Relaxed structures: Pnma YCuS2(100) on P-3m1 HfSe2(0001)

1 cell of YCuS2(100) on 2 of HfSe2(0001), with [010] along [11-20]; the film is strained by +4.4% and −4.5% in the plane and −0.3% along its normal. The learned potential PET-MAD placed the film on the substrate, for up to three pairs of terminations. DFT then relaxed up to 6 Å on each side of the interface, with the rest of the substrate held and the rest of the film rigid, and the same atoms of each slab alone.

The interface (6 Cu, 8 Hf, 12 S, 16 Se and 6 Y atoms), relaxed in r2SCAN+rVV10:
48
Lattice="3.7548 0 0 0 6.5034 0 0 0 57.6" pbc="T T F"
Se 1.875 1.083 7.277
Se 3.752 4.334 7.277
Hf 1.873 3.245 8.831
Hf 3.751 6.497 8.831
Se 3.753 2.17 10.382
Se 1.876 5.422 10.382
Se 1.877 1.084 13.489
Se 0 4.336 13.489
Hf 0 0 15.044
Hf 1.877 3.252 15.044
Se 0 2.168 16.599
Se 1.877 5.419 16.599
Se 1.877 1.084 19.679
Se 0 4.336 19.679
Hf 0 0 21.234
Hf 1.877 3.252 21.234
Se 0 2.168 22.789
Se 1.877 5.419 22.789
Se 1.852 1.113 25.821
Se 3.73 4.354 25.844
Hf 3.729 0.027 27.371
Hf 1.852 3.266 27.4
Se 3.73 2.186 28.94
Se 1.851 5.463 28.947
S 3.704 4.102 31.688
Y 1.826 5.554 32.661
S 3.703 0.873 33.722
Cu 3.703 3.263 33.791
Cu 1.826 1.716 34.904
S 1.826 4.135 34.963
Y 3.703 5.824 36.119
S 1.825 0.932 37.05
S 3.703 4.184 38.255
Y 1.827 2.564 39.194
Cu 3.703 5.089 40.358
S 3.704 0.995 40.476
S 1.824 4.215 41.505
Cu 1.827 0.126 41.622
Y 3.702 2.647 42.788
S 1.825 1.024 43.726
S 3.701 4.276 44.933
Y 1.824 5.888 45.856
S 3.703 1.049 47.05
Cu 3.702 3.434 47.071
S 1.826 4.288 48.222
Cu 1.832 1.887 48.323
Y 3.703 6.098 49.292
S 1.825 0.946 50.406

The strained slab of Pnma YCuS2(100) alone (6 Cu, 12 S and 6 Y atoms), relaxed in r2SCAN+rVV10:
24
Lattice="3.7548 0 0 0 6.5034 0 0 0 32" pbc="T T F"
S 3.696 4.213 6.599
Y 1.818 5.596 7.684
S 3.696 0.912 8.745
Cu 3.696 3.3 8.69
Cu 1.818 1.751 9.923
S 1.819 4.149 9.943
Y 3.696 5.831 11.127
S 1.819 0.933 12.059
S 3.697 4.185 13.265
Y 1.82 2.565 14.204
Cu 3.697 5.09 15.367
S 3.697 0.996 15.486
S 1.817 4.216 16.514
Cu 1.821 0.127 16.632
Y 3.696 2.649 17.798
S 1.818 1.026 18.735
S 3.695 4.277 19.943
Y 1.817 5.889 20.866
S 3.696 1.05 22.059
Cu 3.696 3.435 22.08
S 1.819 4.289 23.232
Cu 1.825 1.888 23.332
Y 3.696 6.099 24.302
S 1.819 0.948 25.416
